Relaxed structures: V5Se2

In V5Se2, every Se atom was replaced by S or Te. Each began in the structure of V5Se2, and the atoms and the lattice relaxed within its symmetry.

V5Se2 (I4/mmm), relaxed in vdW-DF3-opt1 (Quantum ESPRESSO):
{"group": "I4/mmm", "cell": {"a": 3.105, "c": 22.053}, "sites": [["Se", "4e", 0, 0, 0.3164], ["V", "2a", 0, 0, 0], ["V", "4e", 0, 0, 0.1285], ["V", "4e", 0, 0, 0.4363]]}

V5Se2 (I4/mmm), relaxed in HSE06+D3(BJ) (our DFT code):
{"group": "I4/mmm", "cell": {"a": 3.044, "c": 21.112}, "sites": [["Se", "4e", 0, 0, 0.3102], ["V", "2a", 0, 0, 0], ["V", "4e", 0, 0, 0.1349], ["V", "4e", 0, 0, 0.4331]]}

V5S2 (I4/mmm), relaxed in rVV10 (our DFT code):
{"group": "I4/mmm", "cell": {"a": 3.087, "c": 21.447}, "sites": [["S", "4e", 0, 0, 0.3144], ["V", "2a", 0, 0, 0], ["V", "4e", 0, 0, 0.1392], ["V", "4e", 0, 0, 0.4327]]}

V5S2 (I4/mmm), relaxed in vdW-DF3-opt1 (Quantum ESPRESSO):
{"group": "I4/mmm", "cell": {"a": 3.04, "c": 20.714}, "sites": [["S", "4e", 0, 0, 0.3106], ["V", "2a", 0, 0, 0], ["V", "4e", 0, 0, 0.1429], ["V", "4e", 0, 0, 0.4314]]}

V5S2 (I4/mmm), relaxed in HSE06+D3(BJ) (our DFT code):
{"group": "I4/mmm", "cell": {"a": 2.991, "c": 19.727}, "sites": [["S", "4e", 0, 0, 0.3041], ["V", "2a", 0, 0, 0], ["V", "4e", 0, 0, 0.1499], ["V", "4e", 0, 0, 0.4279]]}

V5Te2 (I4/mmm), relaxed in rVV10 (our DFT code):
{"group": "I4/mmm", "cell": {"a": 3.234, "c": 24.115}, "sites": [["Te", "4e", 0, 0, 0.3206], ["V", "2a", 0, 0, 0], ["V", "4e", 0, 0, 0.1131], ["V", "4e", 0, 0, 0.4418]]}

V5Te2 (I4/mmm), relaxed in vdW-DF3-opt1 (Quantum ESPRESSO):
{"group": "I4/mmm", "cell": {"a": 3.188, "c": 23.656}, "sites": [["Te", "4e", 0, 0, 0.3196], ["V", "2a", 0, 0, 0], ["V", "4e", 0, 0, 0.1132], ["V", "4e", 0, 0, 0.4417]]}

V5Te2 (I4/mmm), relaxed in HSE06+D3(BJ) (our DFT code):
{"group": "I4/mmm", "cell": {"a": 3.114, "c": 22.768}, "sites": [["Te", "4e", 0, 0, 0.3148], ["V", "2a", 0, 0, 0], ["V", "4e", 0, 0, 0.1175], ["V", "4e", 0, 0, 0.4395]]}

V5Te2 (I4/mmm), held on the lattice of V5Se2, relaxed in r2SCAN+D3(BJ) (our DFT code):
{"group": "I4/mmm", "cell": {"a": 3.108, "c": 21.964}, "sites": [["Te", "4e", 0, 0, 0.3115], ["V", "2a", 0, 0, 0], ["V", "4e", 0, 0, 0.1198], ["V", "4e", 0, 0, 0.4386]]}

V5Te2 (I4/mmm), held on the lattice of V5Se2, relaxed in rVV10 (our DFT code):
{"group": "I4/mmm", "cell": {"a": 3.153, "c": 22.578}, "sites": [["Te", "4e", 0, 0, 0.3124], ["V", "2a", 0, 0, 0], ["V", "4e", 0, 0, 0.1185], ["V", "4e", 0, 0, 0.4391]]}

V5Te2 (I4/mmm), held on the lattice of V5Se2, relaxed in vdW-DF3-opt1 (Quantum ESPRESSO):
{"group": "I4/mmm", "cell": {"a": 3.104, "c": 22.055}, "sites": [["Te", "4e", 0, 0, 0.311], ["V", "2a", 0, 0, 0], ["V", "4e", 0, 0, 0.1185], ["V", "4e", 0, 0, 0.4389]]}

V5Te2 (I4/mmm), held on the lattice of V5Se2, relaxed in HSE06+D3(BJ) (our DFT code):
{"group": "I4/mmm", "cell": {"a": 3.044, "c": 21.121}, "sites": [["Te", "4e", 0, 0, 0.3083], ["V", "2a", 0, 0, 0], ["V", "4e", 0, 0, 0.122], ["V", "4e", 0, 0, 0.4375]]}
